Relaxed structures from a DFT study of Bi on Si's site at the double Shockley stacking fault (6,2) on (0001) in SiC (P63mc); 4H polytype

They can include metastable forms, forms that only their symmetry keeps from distorting, and reference structures, such as a clean host or a free molecule. Many lattices were held, and may come from another functional. Learned potentials proposed many of the starting structures, and made any amorphous part.

A periodic cell with the fault and a point defect at one site (1 Bi, 144 C and 143 Si atoms, charge +1), relaxed in r2SCAN:
288
Lattice="9.2277 -5.3276 0 0 10.6552 0 -1.538 0.8879 30.1994" pbc="T T T"
Si 4.615 -2.665 0.019
Si 7.691 -2.664 0.02
Si 0 -0.001 0.019
Si 3.076 0 0.019
Si 6.153 -0.001 0.019
Si 1.538 2.664 0.019
Si 4.614 2.664 0.019
Si 7.69 2.663 0.02
Si 0 5.327 0.02
Si 3.076 5.328 0.02
Si 6.152 5.327 0.02
Si 1.538 7.991 0.019
C 4.615 -2.665 1.9
C 7.691 -2.665 1.9
C 0.001 -0.001 1.9
C 3.077 -0.001 1.9
C 6.153 -0.001 1.9
C 1.539 2.663 1.9
C 4.615 2.663 1.9
C 7.691 2.663 1.9
C 0.001 5.327 1.9
C 3.077 5.327 1.901
C 6.153 5.327 1.9
C 1.539 7.99 1.9
Si 7.691 -4.44 2.532
Si 3.077 -1.777 2.531
Si 6.153 -1.777 2.532
Si 1.539 0.887 2.531
Si 4.615 0.887 2.531
Si 7.691 0.887 2.532
Si 0.001 3.551 2.532
Si 3.077 3.551 2.532
Si 6.153 3.551 2.532
Si 1.539 6.215 2.532
Si 4.615 6.215 2.532
Si 0.001 8.879 2.532
C 7.691 -4.44 4.421
C 3.077 -1.777 4.42
C 6.153 -1.777 4.421
C 1.539 0.887 4.42
C 4.615 0.887 4.42
C 7.691 0.887 4.421
C 0.001 3.551 4.421
C 3.077 3.551 4.421
C 6.153 3.551 4.421
C 1.539 6.215 4.421
C 4.615 6.215 4.421
C 0.002 8.879 4.421
Si 4.615 -2.665 5.043
Si 7.691 -2.664 5.043
Si 0.001 -0.001 5.043
Si 3.077 -0.001 5.042
Si 6.153 -0.001 5.043
Si 1.539 2.663 5.043
Si 4.615 2.663 5.043
Si 7.691 2.663 5.043
Si 0.001 5.327 5.043
Si 3.077 5.327 5.043
Si 6.153 5.327 5.043
Si 1.539 7.991 5.043
C 4.614 -2.664 6.928
C 7.69 -2.664 6.927
C 0.001 0 6.927
C 3.077 0 6.927
C 6.153 0 6.928
C 1.539 2.664 6.927
C 4.615 2.664 6.928
C 7.691 2.663 6.927
C 0.001 5.327 6.928
C 3.077 5.327 6.927
C 6.153 5.327 6.927
C 1.539 7.991 6.928
Si 6.152 -3.552 7.555
Si 1.539 -0.888 7.554
Si 4.615 -0.888 7.555
Si 7.69 -0.888 7.555
Si 0.001 1.775 7.554
Si 3.077 1.775 7.554
Si 6.153 1.776 7.555
Si 1.539 4.439 7.555
Si 4.615 4.439 7.555
Si 7.691 4.439 7.555
Si 0.001 7.103 7.555
Si 3.077 7.103 7.555
C 6.152 -3.552 9.448
C 1.539 -0.888 9.446
C 4.614 -0.888 9.448
C 7.69 -0.888 9.448
C 0.001 1.775 9.447
C 3.076 1.775 9.446
C 6.153 1.776 9.448
C 1.538 4.44 9.448
C 4.614 4.44 9.448
C 7.69 4.439 9.448
C 0.001 7.103 9.448
C 3.077 7.103 9.448
Si 4.615 -2.664 10.067
Si 7.691 -2.665 10.065
Si 0.001 0 10.065
Si 3.076 0 10.066
Si 6.153 0 10.067
Si 1.539 2.663 10.066
Si 4.614 2.663 10.065
Si 7.691 2.663 10.067
Si 0 5.327 10.067
Si 3.077 5.327 10.067
Si 6.152 5.327 10.067
Si 1.539 7.992 10.065
C 4.615 -2.664 11.957
C 7.692 -2.665 11.953
C 0.001 0 11.955
C 3.076 0 11.955
C 6.153 -0.001 11.957
C 1.539 2.663 11.956
C 4.613 2.663 11.953
C 7.69 2.663 11.957
C 0.001 5.328 11.957
C 3.077 5.328 11.957
C 6.152 5.327 11.957
C 1.539 7.993 11.953
Si 7.691 -4.44 12.574
Si 3.076 -1.776 12.574
Si 6.156 -1.778 12.572
Si 1.539 0.888 12.574
Si 4.614 0.888 12.574
Si 7.69 0.888 12.577
Si 6.149 3.549 12.572
Si 0.001 3.551 12.574
Si 3.077 3.551 12.574
Si 1.539 6.219 12.572
Si 4.615 6.215 12.577
Si 0.001 8.879 12.574
C 3.079 -1.775 14.467
C 6.161 -1.781 14.461
C 1.539 0.888 14.468
C 4.615 0.885 14.467
C 7.691 0.887 14.472
C 6.145 3.546 14.462
C 0.003 3.552 14.467
C 3.075 3.552 14.467
C 1.539 6.225 14.462
C 4.615 6.215 14.472
C 7.691 6.213 14.467
C -0.001 8.88 14.467
Si 6.155 -3.554 15.088
Si 1.539 -0.889 15.082
Si 4.627 -0.895 15.071
Si 7.694 -0.89 15.088
Si 0 1.776 15.082
Si 3.077 1.776 15.082
Si 6.15 1.773 15.088
Si 4.612 4.438 15.087
Si 7.679 4.432 15.071
Si 1.539 4.453 15.072
Si 0 7.106 15.088
Si 3.078 7.106 15.088
C 1.539 -0.886 16.986
C 4.641 -0.904 16.955
C 7.699 -0.891 16.984
C 0.003 1.774 16.986
C 3.075 1.774 16.986
C 6.147 1.769 16.984
C 4.606 4.437 16.983
C 7.664 4.424 16.955
C 1.538 4.47 16.955
C -0.002 7.111 16.983
C 3.079 7.111 16.984
C 6.158 7.097 16.984
Si 3.114 -0.022 17.547
Si 1.538 2.707 17.547
Si -0.037 10.633 17.547
Si 7.69 -2.664 17.608
Si 6.164 -0.006 17.603
Si 4.614 2.663 17.608
Si 7.68 2.656 17.603
Si -0.001 5.34 17.603
Si 3.077 5.339 17.603
Si 6.141 5.322 17.603
Si 1.538 7.991 17.608
Si 4.624 7.984 17.603
C 3.281 -0.118 19.418
C 1.538 2.902 19.417
C -0.206 10.537 19.418
C 7.698 -2.669 19.505
C 6.186 -0.014 19.5
C 7.661 2.641 19.499
C 4.605 2.659 19.505
C 6.117 5.314 19.499
C -0.006 5.364 19.5
C 3.081 5.364 19.499
C 1.538 8.001 19.505
C 4.643 7.969 19.5
Si 6.16 -1.78 20.138
Bi 1.537 0.889 20.132
Si 4.686 0.885 20.135
Si 7.689 0.888 20.134
Si 6.143 3.547 20.138
Si -0.034 3.616 20.135
Si 3.11 3.616 20.135
Si 1.537 6.225 20.138
Si 4.613 6.216 20.134
Si 7.617 6.213 20.135
Si -0.039 8.818 20.135
Si 3.114 8.818 20.135
C 7.69 -4.44 22.023
C 3.075 -1.774 22.023
C 6.152 -1.776 22.024
C 4.612 0.887 22.023
C 7.689 0.888 22.022
C 0.001 3.551 22.023
C 3.073 3.551 22.023
C 6.15 3.552 22.024
C 1.537 6.216 22.024
C 4.613 6.216 22.022
C -0.001 8.881 22.023
C 1.537 0.888 22.272
Si 4.616 -0.889 22.668
Si 7.686 -0.884 22.667
Si -0.039 1.798 22.724
Si 3.113 1.797 22.724
Si 6.156 1.777 22.667
Si 1.537 4.443 22.669
Si 4.616 4.443 22.667
Si 7.686 4.438 22.668
Si -0.002 7.099 22.667
Si 3.076 7.099 22.667
Si 6.146 7.105 22.667
Si 1.537 9.724 22.724
C 4.612 -0.887 24.557
C 7.689 -0.887 24.554
C -0.015 1.785 24.59
C 3.09 1.784 24.59
C 6.153 1.776 24.554
C 1.537 4.438 24.557
C 4.614 4.441 24.554
C 7.691 4.441 24.557
C -0.001 7.103 24.554
C 3.076 7.103 24.554
C 6.15 7.104 24.554
C 1.537 9.751 24.59
Si 6.151 -1.776 25.187
Si 1.537 0.888 25.199
Si 4.622 0.887 25.201
Si 7.689 0.888 25.186
Si -0.004 3.56 25.201
Si 3.079 3.56 25.201
Si 6.151 3.552 25.187
Si 1.537 6.216 25.187
Si 4.613 6.216 25.186
Si 7.68 6.214 25.201
Si -0.006 8.873 25.201
Si 3.081 8.873 25.201
C 3.079 -1.778 27.075
C 6.153 -1.776 27.066
C 1.538 0.888 27.074
C 4.618 0.886 27.075
C 7.69 0.888 27.066
C 0 3.556 27.075
C 3.076 3.556 27.075
C 6.151 3.551 27.066
C 1.538 6.217 27.066
C 4.614 6.216 27.066
C 7.686 6.214 27.075
C -0.003 8.877 27.075
Si 4.617 -2.665 27.707
Si 7.689 -2.664 27.707
Si 3.078 -0.001 27.708
Si 6.155 -0.002 27.707
Si 1.538 2.666 27.708
Si 4.615 2.664 27.707
Si 7.687 2.662 27.707
Si 0 5.331 27.707
Si 3.076 5.331 27.707
Si 6.149 5.326 27.707
Si 1.538 7.991 27.707
Si -0.002 10.654 27.708
C 4.616 -2.665 29.592
C 7.69 -2.664 29.592
C 0 -0.001 29.592
C 3.077 -0.001 29.592
C 6.154 -0.001 29.592
C 1.538 2.664 29.592
C 4.614 2.663 29.592
C 7.689 2.663 29.592
C 0.001 5.329 29.592
C 3.076 5.329 29.592
C 6.151 5.326 29.592
C 1.538 7.991 29.592

A periodic cell with the fault and a point defect at one site (1 Bi, 144 C and 143 Si atoms, charge +1), relaxed in r2SCAN:
288
Lattice="9.2277 -5.3276 0 0 10.6552 0 -1.538 0.8879 30.1994" pbc="T T T"
C 3.281 -0.118 1.801
C 1.539 2.9 1.8
C 9.025 5.21 1.801
C 7.702 -2.671 1.891
C 6.188 -0.015 1.883
C 7.66 2.641 1.883
C 4.604 2.657 1.891
C 6.118 5.313 1.883
C -0.004 5.365 1.883
C 3.082 5.365 1.883
C 1.539 8.004 1.891
C 4.645 7.969 1.883
Si 6.163 -1.782 2.527
Bi 1.539 0.888 2.529
Si 4.685 0.88 2.524
Si 7.691 0.888 2.524
Si 6.142 3.546 2.526
Si -0.028 3.617 2.524
Si 3.106 3.617 2.524
Si 1.539 6.227 2.526
Si 4.615 6.216 2.524
Si 7.62 6.208 2.524
Si -0.041 8.822 2.524
Si 3.119 8.822 2.524
C 3.08 -1.773 4.419
C 6.157 -1.778 4.419
C 4.614 0.883 4.418
C 7.691 0.888 4.419
C 6.149 3.55 4.419
C 0.006 3.553 4.418
C 3.072 3.553 4.418
C 1.539 6.22 4.419
C 4.615 6.215 4.419
C 7.692 6.211 4.419
C -0.002 8.883 4.418
C 1.539 0.888 4.674
Si 4.622 -2.667 5.056
Si 7.692 -2.664 5.054
Si 3.116 -0.023 5.117
Si 6.159 -0.004 5.056
Si 1.539 2.709 5.118
Si 4.614 2.663 5.054
Si 7.684 2.661 5.056
Si 0.002 5.335 5.056
Si 3.076 5.335 5.056
Si 6.147 5.323 5.056
Si 1.539 7.993 5.054
Si -0.038 10.633 5.118
C 4.617 -2.663 6.937
C 7.692 -2.665 6.935
C 6.154 -0.002 6.937
C 4.611 2.663 6.935
C 7.687 2.664 6.937
C 0.001 5.331 6.937
C 3.075 5.331 6.937
C 6.15 5.326 6.937
C 1.538 7.995 6.935
C 3.091 -0.008 6.976
C 1.538 2.682 6.976
C -0.015 10.647 6.976
Si 4.627 -0.895 7.594
Si 7.693 -0.887 7.576
Si -0.005 1.779 7.592
Si 3.08 1.779 7.592
Si 6.151 1.774 7.576
Si 4.611 4.441 7.576
Si 7.677 4.433 7.594
Si 1.538 4.455 7.595
Si -0.002 7.106 7.576
Si 3.078 7.106 7.576
Si 6.153 7.102 7.576
Si 1.538 9.763 7.592
C 6.152 -3.552 9.462
C 1.537 -0.888 9.471
C 4.619 -0.89 9.473
C 7.691 -0.887 9.462
C -0.002 1.777 9.471
C 3.076 1.777 9.471
C 6.15 1.776 9.462
C 1.537 4.447 9.474
C 4.612 4.441 9.462
C 7.684 4.438 9.473
C -0.001 7.106 9.462
C 3.076 7.106 9.462
Si 4.615 -2.665 10.097
Si 7.688 -2.662 10.096
Si 3.078 0 10.098
Si 6.154 0.001 10.097
Si 1.537 2.667 10.098
Si 4.614 2.665 10.096
Si 7.687 2.663 10.097
Si -0.002 5.331 10.097
Si 3.076 5.331 10.097
Si 6.148 5.328 10.097
Si 1.537 7.991 10.096
Si -0.003 10.655 10.098
C 4.614 -2.664 11.976
C 7.688 -2.662 11.975
C -0.001 0 11.977
C 3.076 0 11.977
C 6.153 0.001 11.976
C 1.538 2.666 11.977
C 4.615 2.665 11.975
C 7.689 2.663 11.976
C -0.001 5.329 11.976
C 3.077 5.329 11.976
C 6.15 5.329 11.976
C 1.538 7.991 11.975
Si 7.689 -4.438 12.605
Si 3.076 -1.776 12.605
Si 6.151 -1.775 12.605
Si 1.538 0.889 12.604
Si 4.615 0.889 12.605
Si 7.69 0.889 12.607
Si -0.001 3.553 12.605
Si 3.076 3.553 12.605
Si 6.152 3.553 12.605
Si 1.538 6.216 12.605
Si 4.614 6.216 12.607
Si 0 8.879 12.605
C 7.689 -4.439 14.486
C 3.076 -1.776 14.486
C 6.151 -1.775 14.487
C 1.538 0.889 14.486
C 4.614 0.889 14.486
C 7.69 0.889 14.488
C 0 3.553 14.486
C 3.076 3.553 14.486
C 6.152 3.553 14.487
C 1.538 6.216 14.487
C 4.614 6.216 14.488
C 0 8.88 14.486
Si 6.151 -3.551 15.113
Si 1.538 -0.887 15.113
Si 4.613 -0.887 15.113
Si 7.689 -0.887 15.113
Si 0 1.777 15.113
Si 3.076 1.777 15.113
Si 6.152 1.777 15.113
Si 1.538 4.44 15.113
Si 4.614 4.44 15.113
Si 7.69 4.441 15.113
Si 0 7.104 15.113
Si 3.076 7.104 15.113
C 6.152 -3.551 16.997
C 1.538 -0.887 16.996
C 4.614 -0.887 16.997
C 7.69 -0.887 16.997
C 0 1.776 16.997
C 3.076 1.776 16.996
C 6.152 1.777 16.997
C 1.538 4.44 16.997
C 4.614 4.44 16.997
C 7.69 4.44 16.997
C 0 7.104 16.997
C 3.076 7.104 16.997
Si 4.614 -2.663 17.621
Si 7.69 -2.663 17.621
Si 0 0.001 17.621
Si 3.076 0.001 17.621
Si 6.152 0.001 17.621
Si 1.538 2.664 17.621
Si 4.614 2.664 17.621
Si 7.69 2.664 17.621
Si 0 5.328 17.621
Si 3.076 5.328 17.621
Si 6.152 5.328 17.621
Si 1.538 7.992 17.621
C 4.613 -2.663 19.507
C 7.689 -2.663 19.507
C 0 0.001 19.507
C 3.075 0.001 19.507
C 6.151 0.001 19.507
C 1.538 2.664 19.507
C 4.614 2.665 19.507
C 7.69 2.664 19.507
C 0 5.328 19.507
C 3.076 5.328 19.507
C 6.152 5.328 19.507
C 1.538 7.992 19.507
Si 7.689 -4.439 20.129
Si 3.075 -1.775 20.128
Si 6.151 -1.775 20.129
Si 1.537 0.889 20.129
Si 4.613 0.889 20.129
Si 7.689 0.888 20.129
Si -0.001 3.552 20.129
Si 3.075 3.552 20.129
Si 6.152 3.553 20.129
Si 1.537 6.216 20.129
Si 4.614 6.216 20.129
Si 0 8.88 20.129
C 7.689 -4.439 22.017
C 3.075 -1.775 22.015
C 6.151 -1.775 22.016
C 1.537 0.889 22.017
C 4.613 0.889 22.015
C 7.689 0.889 22.016
C -0.001 3.553 22.017
C 3.075 3.553 22.016
C 6.151 3.553 22.015
C 1.537 6.216 22.016
C 4.613 6.216 22.016
C -0.001 8.88 22.016
Si 6.151 -3.551 22.642
Si 1.537 -0.887 22.641
Si 4.613 -0.887 22.641
Si 7.689 -0.887 22.642
Si -0.001 1.777 22.642
Si 3.075 1.777 22.642
Si 6.151 1.777 22.639
Si 1.537 4.44 22.642
Si 4.613 4.44 22.641
Si 7.689 4.441 22.642
Si -0.001 7.105 22.641
Si 3.075 7.104 22.639
C 6.151 -3.551 24.537
C 1.538 -0.888 24.537
C 4.614 -0.888 24.536
C 7.689 -0.887 24.537
C 0 1.776 24.539
C 3.076 1.776 24.537
C 6.152 1.776 24.531
C 1.538 4.441 24.537
C 4.613 4.44 24.536
C 7.689 4.44 24.537
C 0 7.105 24.536
C 3.075 7.104 24.531
Si 7.689 -4.44 25.153
Si 6.152 -1.775 25.153
Si 1.539 0.888 25.153
Si 4.616 0.889 25.15
Si 7.688 0.89 25.15
Si 6.151 3.55 25.15
Si 0 3.553 25.154
Si 3.076 3.552 25.154
Si 1.539 6.218 25.15
Si 4.611 6.216 25.15
Si 0 8.88 25.154
Si 3.077 8.877 25.15
C 6.153 -1.776 27.046
C 1.542 0.886 27.047
C 4.62 0.888 27.04
C 7.688 0.893 27.04
C 6.15 3.547 27.04
C 0.001 3.555 27.048
C 3.076 3.551 27.046
C 1.541 6.22 27.04
C 4.609 6.215 27.04
C 7.687 6.214 27.047
C 0.001 8.88 27.046
C 3.079 8.875 27.04
Si 7.689 -2.663 27.666
Si 3.089 -0.007 27.654
Si 6.156 0 27.669
Si 1.54 2.664 27.666
Si 4.613 2.661 27.669
Si 7.689 2.667 27.669
Si 0.001 5.342 27.654
Si 3.073 5.328 27.669
Si 6.14 5.32 27.655
Si 1.541 7.994 27.669
Si 4.616 7.988 27.669
Si 0.001 10.654 27.666
C 3.104 -0.016 29.543
C 6.126 5.312 29.543
C 0.001 5.359 29.543
C 7.692 -2.665 29.573
C 0.001 0.002 29.573
C 6.162 -0.002 29.57
C 1.537 2.662 29.573
C 4.609 2.657 29.57
C 7.688 2.672 29.57
C 3.068 5.326 29.57
C 1.542 8 29.57
C 4.621 7.984 29.57
Si 1.576 0.866 30.13
Si 0.001 3.594 30.13
Si 7.654 6.194 30.13
Si 3.088 -1.783 30.188
Si 6.154 -1.777 30.193
Si 4.626 0.882 30.188
Si 6.142 3.544 30.188
Si 3.076 3.551 30.193
Si -1.538 6.228 30.188
Si 1.54 6.228 30.188
Si 4.603 6.21 30.188
Si 0.001 8.88 30.193

A periodic cell with the fault and a point defect at one site (1 Bi, 144 C and 143 Si atoms, charge +1), relaxed in r2SCAN:
288
Lattice="9.2277 -5.3276 0 0 10.6552 0 -1.538 0.8879 30.1994" pbc="T T T"
Si 4.622 -2.668 0.005
Si 7.656 -2.602 0.007
Bi 0.001 0 0.021
Si 3.148 -0.002 0.007
Si 6.153 0 0.008
Si 7.654 2.603 0.007
Si 1.574 2.726 0.007
Si 4.608 2.66 0.006
Si 0.001 5.335 0.006
Si 3.077 5.328 0.008
Si 6.082 5.326 0.007
Si 1.576 7.93 0.007
C 4.616 -2.665 1.894
C 7.692 -2.665 1.895
C 3.077 -0.001 1.895
C 6.154 -0.001 1.895
C 1.539 2.662 1.895
C 4.615 2.663 1.894
C 7.692 2.664 1.895
C 0.002 5.328 1.894
C 3.078 5.327 1.895
C 6.155 5.327 1.895
C 1.539 7.992 1.895
C 0.002 -0.001 2.156
Si 3.081 -1.778 2.54
Si 6.15 -1.773 2.539
Si 4.621 0.889 2.539
Si 7.691 0.882 2.539
Si 6.151 3.549 2.54
Si 0.002 3.554 2.54
Si 3.082 3.555 2.539
Si 1.541 6.21 2.539
Si 4.611 6.216 2.539
Si 7.652 -4.418 2.599
Si 1.579 0.91 2.599
Si 0.002 8.833 2.6
C 3.076 -1.776 4.428
C 6.153 -1.775 4.426
C 4.617 0.887 4.426
C 7.691 0.886 4.426
C 0.002 3.549 4.428
C 3.079 3.552 4.426
C 6.155 3.552 4.428
C 1.541 6.214 4.426
C 4.615 6.215 4.426
C 7.676 -4.431 4.464
C 1.555 0.896 4.464
C 0.002 8.861 4.464
Si 4.616 -2.664 5.059
Si 7.688 -2.655 5.074
Si 0.002 0 5.073
Si 3.087 -0.002 5.074
Si 6.154 0 5.059
Si 1.543 2.672 5.074
Si 4.616 2.663 5.059
Si 7.686 2.656 5.074
Si 0.002 5.327 5.059
Si 3.078 5.327 5.059
Si 6.144 5.326 5.074
Si 1.546 7.983 5.074
C 4.616 -2.664 6.939
C 7.69 -2.659 6.947
C 0.001 0 6.947
C 3.081 -0.002 6.947
C 6.153 0 6.939
C 1.539 2.669 6.947
C 4.614 2.663 6.939
C 7.687 2.662 6.947
C 0.001 5.329 6.939
C 3.077 5.328 6.938
C 6.148 5.326 6.947
C 1.543 7.989 6.947
Si 6.152 -3.551 7.579
Si 1.541 -0.889 7.58
Si 4.618 -0.889 7.579
Si 7.691 -0.884 7.579
Si 0.001 1.779 7.58
Si 3.077 1.776 7.579
Si 6.15 1.775 7.579
Si 1.539 4.443 7.579
Si 4.612 4.438 7.579
Si 7.688 4.439 7.58
Si 0.001 7.103 7.579
Si 3.08 7.102 7.579
C 6.152 -3.551 9.463
C 1.539 -0.888 9.464
C 4.616 -0.888 9.464
C 7.69 -0.886 9.464
C 0 1.777 9.464
C 3.076 1.776 9.464
C 6.151 1.776 9.464
C 1.538 4.442 9.464
C 4.613 4.439 9.464
C 7.689 4.44 9.464
C 0 7.104 9.464
C 3.078 7.103 9.464
Si 4.615 -2.664 10.092
Si 7.69 -2.663 10.091
Si 0 0.001 10.091
Si 3.077 0 10.091
Si 6.152 0.001 10.092
Si 1.538 2.665 10.091
Si 4.614 2.664 10.092
Si 7.689 2.664 10.091
Si 0 5.329 10.092
Si 3.076 5.328 10.092
Si 6.151 5.328 10.091
Si 1.539 7.991 10.091
C 4.614 -2.663 11.972
C 7.69 -2.663 11.972
C 0 0.001 11.971
C 3.077 0.001 11.972
C 6.152 0.001 11.972
C 1.539 2.665 11.972
C 4.614 2.664 11.972
C 7.69 2.664 11.972
C 0 5.328 11.972
C 3.076 5.328 11.972
C 6.152 5.328 11.972
C 1.539 7.992 11.972
Si 7.69 -4.439 12.598
Si 3.076 -1.775 12.599
Si 6.152 -1.775 12.599
Si 1.538 0.888 12.598
Si 4.614 0.889 12.599
Si 7.69 0.888 12.599
Si 0 3.552 12.599
Si 3.077 3.552 12.599
Si 6.152 3.552 12.599
Si 1.538 6.216 12.599
Si 4.614 6.216 12.599
Si 0 8.88 12.598
C 7.69 -4.439 14.482
C 3.076 -1.775 14.483
C 6.152 -1.775 14.483
C 1.539 0.889 14.482
C 4.614 0.889 14.483
C 7.69 0.888 14.483
C 0 3.552 14.482
C 3.076 3.552 14.483
C 6.152 3.552 14.483
C 1.538 6.216 14.483
C 4.614 6.216 14.483
C 0 8.88 14.482
Si 6.152 -3.551 15.107
Si 1.538 -0.887 15.106
Si 4.614 -0.887 15.107
Si 7.69 -0.888 15.107
Si 0 1.776 15.106
Si 3.076 1.777 15.107
Si 6.152 1.776 15.107
Si 1.538 4.44 15.107
Si 4.614 4.44 15.107
Si 7.69 4.44 15.106
Si 0 7.104 15.107
Si 3.076 7.104 15.107
C 6.152 -3.551 16.993
C 1.538 -0.887 16.992
C 4.614 -0.887 16.993
C 7.69 -0.888 16.993
C 0 1.777 16.992
C 3.076 1.777 16.992
C 6.152 1.776 16.993
C 1.538 4.44 16.993
C 4.614 4.441 16.992
C 7.69 4.44 16.992
C 0 7.104 16.992
C 3.076 7.104 16.993
Si 4.614 -2.663 17.615
Si 7.69 -2.663 17.615
Si 0 0.001 17.615
Si 3.075 0.001 17.614
Si 6.152 0 17.615
Si 1.538 2.664 17.614
Si 4.614 2.665 17.615
Si 7.69 2.665 17.614
Si 0 5.328 17.615
Si 3.076 5.329 17.615
Si 6.152 5.328 17.615
Si 1.537 7.993 17.614
C 4.613 -2.662 19.502
C 7.689 -2.663 19.503
C -0.001 0.001 19.503
C 3.075 0.002 19.502
C 6.151 0.001 19.502
C 1.537 2.665 19.502
C 4.614 2.665 19.502
C 7.689 2.665 19.502
C -0.001 5.328 19.502
C 3.075 5.329 19.502
C 6.151 5.329 19.503
C 1.536 7.993 19.502
Si 7.689 -4.438 20.123
Si 3.074 -1.774 20.121
Si 6.15 -1.775 20.123
Si 1.537 0.89 20.123
Si 4.613 0.89 20.121
Si 7.689 0.889 20.121
Si -0.001 3.553 20.123
Si 3.075 3.553 20.121
Si 6.151 3.553 20.123
Si 1.537 6.217 20.121
Si 4.613 6.217 20.123
Si -0.002 8.881 20.123
C 7.688 -4.438 22.013
C 3.073 -1.774 22.009
C 6.15 -1.775 22.013
C 1.536 0.89 22.013
C 4.612 0.89 22.009
C 7.688 0.889 22.009
C -0.001 3.553 22.013
C 3.075 3.554 22.009
C 6.151 3.553 22.013
C 1.536 6.217 22.008
C 4.612 6.218 22.013
C -0.002 8.881 22.013
Si 6.151 -3.551 22.637
Si 1.537 -0.887 22.634
Si 4.61 -0.885 22.632
Si 7.688 -0.886 22.634
Si -0.002 1.777 22.637
Si 3.076 1.779 22.632
Si 6.151 1.775 22.632
Si 1.539 4.442 22.632
Si 4.612 4.441 22.634
Si 7.688 4.442 22.637
Si -0.002 7.103 22.632
Si 3.072 7.107 22.632
C 6.151 -3.551 24.538
C 1.537 -0.887 24.531
C 4.609 -0.885 24.527
C 7.689 -0.887 24.531
C -0.001 1.777 24.538
C 3.079 1.78 24.527
C 6.152 1.772 24.527
C 1.542 4.443 24.527
C 4.613 4.441 24.531
C 7.689 4.441 24.538
C -0.002 7.1 24.527
C 3.071 7.108 24.527
Si 3.074 -1.774 25.148
Si 6.145 -1.769 25.14
Si 1.546 0.891 25.14
Si 4.613 0.889 25.145
Si 7.689 0.888 25.149
Si 6.149 3.544 25.14
Si 0.006 3.559 25.139
Si 3.076 3.553 25.149
Si 1.537 6.217 25.145
Si 4.605 6.219 25.14
Si 0.001 8.872 25.14
Si 7.689 -4.439 25.156
C 3.077 -1.776 27.044
C 6.141 -1.763 27.027
C 1.555 0.892 27.027
C 4.614 0.888 27.037
C 7.69 0.89 27.045
C 6.147 3.536 27.027
C 0.012 3.564 27.027
C 3.075 3.551 27.045
C 1.538 6.216 27.037
C 4.598 6.22 27.028
C 0.005 8.864 27.027
C 7.69 -4.439 27.081
Si 7.69 -2.616 27.619
Si 0.041 -0.023 27.619
Si 6.111 5.304 27.62
Si 4.615 -2.664 27.666
Si 3.087 -0.002 27.669
Si 6.149 0.011 27.67
Si 1.538 2.664 27.667
Si 4.607 2.656 27.67
Si 7.69 2.664 27.666
Si 0.004 5.338 27.67
Si 3.066 5.325 27.67
Si 1.546 7.984 27.67
C 7.691 -2.431 29.497
C 0.202 -0.116 29.497
C 5.952 5.211 29.497
C 4.624 -2.669 29.572
C 3.111 -0.011 29.571
C 6.145 0.035 29.572
C 4.589 2.64 29.572
C 1.53 2.658 29.572
C 7.691 2.674 29.572
C 3.043 5.317 29.572
C 0.009 5.362 29.572
C 1.565 7.968 29.572
